Relaxed structures from a DFT study of interstitial H in GeO2 (P42/mnm)

They can include metastable forms, forms that only their symmetry keeps from distorting, and reference structures, such as a clean host or a free molecule. Many lattices were held, and may come from another functional. Learned potentials proposed many of the starting structures, and made any amorphous part.

A supercell with the defect (28 Ge, 1 H and 56 O atoms, charge +1), relaxed in HSE06:
85
Lattice="-4.4116 0 8.6103 -8.8233 -4.4116 0 4.4116 -8.8233 -2.8701" pbc="T T T"
O -0.863 -7.937 -1.469
O -5.259 -12.379 -1.426
Ge -2.195 -11.031 -1.437
O -3.557 -9.692 -1.422
O 0.829 -9.676 -1.427
Ge 2.206 -6.621 -1.438
O 0.841 -5.278 -1.432
Ge -0.055 -8.754 -0.058
O -5.778 -10.176 -0.005
O -1.367 -10.147 0.007
Ge -4.424 -8.808 -0.005
O -7.463 -7.474 -0.005
O -3.048 -7.476 0
O 1.359 -7.513 0.013
O -1.362 -5.755 -0.003
O -5.777 -5.749 -0.005
Ge -8.819 -4.416 0.02
Ge -4.416 -4.406 0
Ge -0.002 -4.405 -0.004
O -3.053 -3.063 0.003
O -1.365 -1.341 0.01
O -5.253 -12.372 1.435
Ge -6.608 -11.031 1.431
Ge -2.273 -11.012 1.436
O -3.588 -9.677 1.432
O -5.263 -7.956 1.433
O -0.833 -7.963 1.434
Ge -6.618 -6.613 1.434
Ge -2.222 -6.598 1.433
O -7.978 -5.274 1.445
O -3.572 -5.266 1.435
O 0.853 -5.289 1.421
O -0.836 -3.556 1.44
O -5.247 -3.539 1.442
Ge -2.209 -2.207 1.439
O -7.463 -11.928 2.853
O -5.778 -10.178 2.868
O -1.371 -10.145 2.866
Ge -8.787 -8.856 2.851
Ge -4.422 -8.814 2.87
Ge -0.054 -8.756 2.927
O -7.455 -7.484 2.867
O -3.049 -7.475 2.868
O -1.354 -5.763 2.869
O -5.776 -5.742 2.875
Ge -8.819 -4.408 2.874
Ge -4.415 -4.412 2.87
O -7.458 -3.067 2.871
O -3.023 -3.075 2.886
O -1.36 -1.346 2.885
Ge -6.609 -11.043 4.306
O -7.962 -9.713 4.301
O -3.565 -9.683 4.297
O -9.61 -8.008 4.303
O -5.257 -7.96 4.301
O -0.862 -7.941 4.34
Ge -6.617 -6.619 4.303
Ge -2.221 -6.601 4.31
O -7.981 -5.273 4.306
O -3.575 -5.264 4.305
O -5.212 -3.47 4.307
Ge -2.049 -2.306 4.306
H -4.26 -1.783 4.305
O -3.659 -1.003 4.306
O -7.458 -11.898 5.745
O -5.767 -10.171 5.739
Ge -4.408 -8.829 5.723
O -7.463 -7.478 5.737
O -3.058 -7.473 5.742
O -10.184 -5.755 5.727
O -1.361 -5.752 5.743
O -5.783 -5.734 5.729
Ge -8.819 -4.407 5.738
Ge -4.412 -4.416 5.746
O -7.463 -3.063 5.743
O -3.023 -3.075 5.726
Ge -8.788 -8.859 5.755
O -9.661 -7.962 7.166
Ge -11.034 -6.615 7.174
Ge -6.637 -6.595 7.168
O -7.983 -5.265 7.174
O -9.671 -3.555 7.171
O -5.25 -3.538 7.169
Ge -6.615 -2.201 7.182
O -3.586 -0.855 7.17

A supercell with the defect (28 Ge, 1 H and 56 O atoms, charge +1), relaxed in PBEsol:
85
Lattice="-4.4116 0 8.6103 -8.8233 -4.4116 0 4.4116 -8.8233 -2.8701" pbc="T T T"
O -0.855 -7.926 -1.469
O -5.254 -12.368 -1.427
Ge -2.195 -11.03 -1.438
O -3.564 -9.702 -1.421
O 0.824 -9.688 -1.427
Ge 2.206 -6.622 -1.437
O 0.837 -5.288 -1.43
Ge -0.053 -8.761 -0.054
O -5.782 -10.164 -0.005
O -1.379 -10.135 0.006
Ge -4.426 -8.805 -0.006
O -7.457 -7.482 -0.003
O -3.04 -7.486 0
O 1.37 -7.527 0.015
O -5.781 -5.737 -0.003
O -1.364 -5.745 -0.002
Ge -8.819 -4.415 0.018
Ge -4.415 -4.405 0
Ge -0.001 -4.403 -0.003
O -3.047 -3.071 0.002
O -1.37 -1.33 0.009
O -5.243 -12.358 1.435
Ge -6.607 -11.03 1.431
Ge -2.279 -11.008 1.436
O -3.597 -9.684 1.433
O -0.827 -7.953 1.434
O -5.258 -7.943 1.434
Ge -6.617 -6.61 1.435
Ge -2.219 -6.599 1.433
O -7.983 -5.284 1.444
O -3.574 -5.274 1.434
O 0.849 -5.297 1.42
O -5.239 -3.526 1.442
O -0.83 -3.543 1.441
Ge -2.208 -2.205 1.439
O -7.453 -11.941 2.851
O -5.783 -10.167 2.869
O -1.382 -10.133 2.866
Ge -8.787 -8.854 2.851
Ge -4.424 -8.811 2.871
Ge -0.051 -8.763 2.922
O -7.449 -7.491 2.867
O -3.043 -7.484 2.868
O -1.357 -5.752 2.869
O -5.782 -5.725 2.878
Ge -8.819 -4.408 2.874
Ge -4.411 -4.409 2.868
O -7.449 -3.081 2.87
O -3.015 -3.086 2.884
O -1.37 -1.328 2.884
Ge -6.609 -11.044 4.305
O -7.967 -9.722 4.3
O -3.571 -9.692 4.296
O -9.602 -7.995 4.303
O -5.253 -7.948 4.302
O -0.854 -7.931 4.339
Ge -6.618 -6.617 4.303
Ge -2.219 -6.602 4.309
O -7.988 -5.285 4.305
O -3.581 -5.272 4.305
O -5.185 -3.429 4.307
Ge -2.054 -2.297 4.307
H -4.287 -1.842 4.306
O -3.676 -1.03 4.306
O -7.452 -11.907 5.745
O -5.773 -10.161 5.738
Ge -4.408 -8.829 5.725
O -7.457 -7.485 5.738
O -3.054 -7.482 5.741
O -10.193 -5.738 5.728
O -5.789 -5.717 5.728
O -1.367 -5.741 5.742
Ge -8.819 -4.407 5.739
Ge -4.408 -4.413 5.747
O -7.454 -3.076 5.743
O -3.015 -3.086 5.729
Ge -8.788 -8.858 5.754
O -9.655 -7.949 7.165
Ge -11.033 -6.613 7.175
Ge -6.633 -6.595 7.169
O -7.988 -5.275 7.175
O -9.664 -3.544 7.171
O -5.242 -3.525 7.169
Ge -6.615 -2.2 7.182
O -3.59 -0.867 7.169

A supercell with the defect (28 Ge, 1 H and 56 O atoms, charge +1), relaxed in RPBE:
85
Lattice="-4.4116 0 8.6103 -8.8233 -4.4116 0 4.4116 -8.8233 -2.8701" pbc="T T T"
O -0.851 -7.917 -1.471
O -5.25 -12.36 -1.427
Ge -2.194 -11.029 -1.438
O -3.567 -9.71 -1.421
O 0.822 -9.696 -1.426
Ge 2.206 -6.621 -1.437
O 0.833 -5.296 -1.43
Ge -0.053 -8.757 -0.056
O -5.784 -10.156 -0.006
O -1.38 -10.127 0.007
Ge -4.425 -8.805 -0.006
O -7.454 -7.49 -0.003
O -3.036 -7.495 0
O 1.375 -7.536 0.015
O -5.785 -5.729 -0.003
O -1.367 -5.737 -0.002
Ge -8.818 -4.416 0.019
Ge -4.415 -4.405 0.001
Ge -0.001 -4.402 -0.003
O -3.043 -3.08 0.002
O -1.373 -1.322 0.009
O -5.239 -12.349 1.435
Ge -6.606 -11.029 1.431
Ge -2.276 -11.012 1.436
O -3.598 -9.692 1.432
O -5.254 -7.936 1.434
O -0.823 -7.944 1.434
Ge -6.617 -6.61 1.435
Ge -2.219 -6.599 1.433
O -7.987 -5.293 1.445
O -3.578 -5.283 1.435
O 0.845 -5.306 1.42
O -5.236 -3.518 1.442
O -0.828 -3.535 1.441
Ge -2.209 -2.205 1.439
O -7.447 -11.95 2.85
O -5.785 -10.159 2.869
O -1.383 -10.125 2.866
Ge -8.786 -8.854 2.851
Ge -4.423 -8.812 2.87
Ge -0.052 -8.759 2.924
O -7.446 -7.5 2.866
O -3.039 -7.493 2.868
O -5.785 -5.719 2.877
O -1.36 -5.745 2.869
Ge -8.819 -4.407 2.874
Ge -4.412 -4.409 2.869
O -7.445 -3.089 2.87
O -3.013 -3.094 2.885
O -1.375 -1.319 2.885
Ge -6.609 -11.044 4.305
O -7.971 -9.731 4.3
O -3.573 -9.7 4.296
O -9.598 -7.988 4.303
O -5.249 -7.94 4.302
O -0.85 -7.922 4.341
Ge -6.617 -6.618 4.303
Ge -2.22 -6.6 4.309
O -7.992 -5.294 4.305
O -3.584 -5.28 4.305
O -5.192 -3.434 4.307
Ge -2.054 -2.295 4.307
H -4.279 -1.821 4.306
O -3.668 -1.029 4.306
O -7.448 -11.915 5.745
O -5.776 -10.152 5.738
Ge -4.406 -8.829 5.724
O -7.454 -7.494 5.738
O -3.051 -7.489 5.741
O -10.199 -5.728 5.728
O -5.793 -5.71 5.728
O -1.37 -5.732 5.743
Ge -8.819 -4.407 5.739
Ge -4.409 -4.413 5.747
O -7.45 -3.085 5.744
O -3.013 -3.093 5.728
Ge -8.788 -8.858 5.754
O -9.651 -7.94 7.164
Ge -11.033 -6.613 7.175
Ge -6.634 -6.594 7.168
O -7.993 -5.283 7.175
O -9.66 -3.536 7.171
O -5.239 -3.517 7.169
Ge -6.614 -2.2 7.182
O -3.593 -0.874 7.169

A supercell with the defect (28 Ge, 1 H and 56 O atoms, charge +1), relaxed in r2SCAN:
85
Lattice="-4.4116 0 8.6103 -8.8233 -4.4116 0 4.4116 -8.8233 -2.8701" pbc="T T T"
O -0.864 -7.933 -1.47
O -5.262 -12.376 -1.426
Ge -2.196 -11.031 -1.437
O -3.556 -9.696 -1.422
O 0.832 -9.681 -1.427
Ge 2.207 -6.622 -1.437
O 0.844 -5.282 -1.431
Ge -0.053 -8.756 -0.057
O -5.775 -10.172 -0.005
O -1.366 -10.144 0.007
Ge -4.424 -8.809 -0.005
O -7.465 -7.478 -0.004
O -3.049 -7.481 0
O 1.36 -7.518 0.014
O -1.359 -5.752 -0.003
O -5.775 -5.745 -0.004
Ge -8.819 -4.417 0.02
Ge -4.415 -4.407 0.001
Ge -0.002 -4.405 -0.003
O -3.054 -3.067 0.002
O -1.362 -1.337 0.009
O -5.254 -12.368 1.435
Ge -6.608 -11.03 1.431
Ge -2.272 -11.014 1.437
O -3.585 -9.68 1.432
O -5.264 -7.953 1.434
O -0.835 -7.958 1.434
Ge -6.618 -6.613 1.434
Ge -2.22 -6.6 1.433
O -7.976 -5.279 1.445
O -3.568 -5.269 1.435
O 0.855 -5.292 1.421
O -0.839 -3.551 1.441
O -5.249 -3.535 1.442
Ge -2.209 -2.206 1.439
O -7.462 -11.932 2.852
O -5.775 -10.174 2.869
O -1.37 -10.142 2.866
Ge -8.788 -8.855 2.851
Ge -4.422 -8.814 2.869
Ge -0.053 -8.758 2.926
O -7.457 -7.488 2.867
O -3.05 -7.48 2.868
O -1.352 -5.759 2.869
O -5.774 -5.738 2.876
Ge -8.818 -4.409 2.874
Ge -4.415 -4.412 2.869
O -7.459 -3.072 2.87
O -3.026 -3.078 2.887
O -1.36 -1.339 2.884
Ge -6.609 -11.044 4.306
O -7.96 -9.717 4.301
O -3.563 -9.687 4.297
O -9.612 -8.004 4.303
O -5.26 -7.957 4.301
O -0.863 -7.937 4.34
Ge -6.618 -6.619 4.303
Ge -2.221 -6.601 4.31
O -7.98 -5.278 4.306
O -3.573 -5.268 4.305
O -5.213 -3.465 4.307
Ge -2.054 -2.301 4.306
H -4.262 -1.788 4.306
O -3.657 -1.007 4.306
O -7.459 -11.902 5.745
O -5.765 -10.168 5.739
Ge -4.408 -8.829 5.723
O -7.465 -7.482 5.738
O -3.061 -7.477 5.742
O -10.184 -5.749 5.728
O -5.782 -5.73 5.729
O -1.359 -5.749 5.743
Ge -8.82 -4.408 5.739
Ge -4.411 -4.416 5.746
O -7.464 -3.068 5.744
O -3.026 -3.078 5.726
Ge -8.789 -8.858 5.754
O -9.663 -7.958 7.166
Ge -11.034 -6.615 7.175
Ge -6.635 -6.596 7.168
O -7.981 -5.269 7.174
O -9.673 -3.552 7.171
O -5.251 -3.534 7.169
Ge -6.615 -2.201 7.182
O -3.583 -0.86 7.169
